Relaxed point defects in YMnBi2 (P4/nmm)

Each is one defect in a periodic cell, named by the atoms that it adds and removes. Nearby atoms may have rearranged, and its site needn't be the most stable one. Unless it was free, the lattice is the bulk crystal's, which may come from another functional.

One Mn vacancy (Bi40Mn19Y20, net moment 3.9 μB), relaxed in r2SCAN:
79
Lattice="-8.8498 -4.4249 0 -4.4249 -13.2747 0 -17.6996 -8.8498 21.559" pbc="T T T"
Bi -12.165 -14.382 0.022
Bi -7.75 -14.382 0.015
Bi -9.961 -12.165 0.001
Bi -5.528 -12.17 0.015
Bi -7.744 -9.956 0.003
Bi -9.959 -7.742 0.015
Bi -5.526 -7.747 0.001
Bi -7.737 -5.53 0.015
Bi -3.322 -5.53 0.022
Bi -5.531 -3.319 0.026
Y -12.142 -16.595 2.543
Y -12.168 -12.168 2.534
Y -7.787 -12.184 2.515
Y -7.7 -7.729 2.515
Y -3.345 -3.317 2.543
Bi -9.956 -5.531 3.435
Bi -14.393 -14.403 3.47
Bi -9.944 -9.934 3.47
Bi -9.957 -14.394 3.629
Bi -5.53 -5.518 3.629
Mn -16.522 -18.757 5.383
Mn -14.426 -16.615 5.385
Mn -12.218 -14.309 5.397
Mn -14.359 -12.214 5.394
Mn -9.978 -12.123 5.394
Mn -12.119 -10.027 5.397
Mn -7.744 -9.956 5.39
Mn -9.911 -7.722 5.385
Mn -7.815 -5.58 5.383
Bi -12.156 -16.595 7.151
Bi -12.181 -7.742 7.151
Bi -16.615 -16.582 7.309
Bi -12.168 -12.168 7.344
Bi -7.722 -7.755 7.309
Y -18.807 -18.832 8.236
Y -14.38 -9.93 8.236
Y -9.956 -5.531 8.245
Y -14.366 -14.424 8.265
Y -9.971 -9.913 8.265
Bi -16.594 -18.81 10.757
Bi -18.807 -16.596 10.764
Bi -14.384 -16.598 10.779
Bi -16.593 -14.381 10.777
Bi -12.167 -14.388 10.764
Bi -18.802 -12.164 10.779
Bi -14.38 -12.166 10.764
Bi -16.592 -9.952 10.757
Bi -12.17 -9.949 10.764
Bi -14.381 -7.744 10.753
Y -21.018 -21.021 13.273
Y -21.018 -16.593 13.27
Y -16.597 -16.596 13.275
Y -16.59 -12.166 13.275
Y -12.169 -7.741 13.273
Bi -23.229 -18.807 14.261
Bi -18.807 -18.808 14.258
Bi -18.807 -14.38 14.261
Bi -18.806 -9.956 14.262
Bi -14.379 -9.954 14.258
Mn -25.445 -23.231 16.169
Mn -23.23 -21.019 16.171
Mn -21.018 -18.807 16.169
Mn -23.23 -16.593 16.168
Mn -18.806 -16.594 16.168
Mn -21.019 -14.379 16.169
Mn -16.593 -14.381 16.169
Mn -18.806 -12.168 16.171
Mn -16.592 -9.955 16.169
Mn -14.381 -7.744 16.169
Bi -25.444 -21.02 18.077
Bi -21.016 -21.02 18.08
Bi -21.018 -16.593 18.076
Bi -21.02 -12.167 18.08
Bi -16.592 -12.167 18.077
Y -27.658 -23.231 19.065
Y -23.228 -18.809 19.063
Y -23.228 -14.38 19.065
Y -18.808 -14.377 19.063
Y -18.806 -9.956 19.069
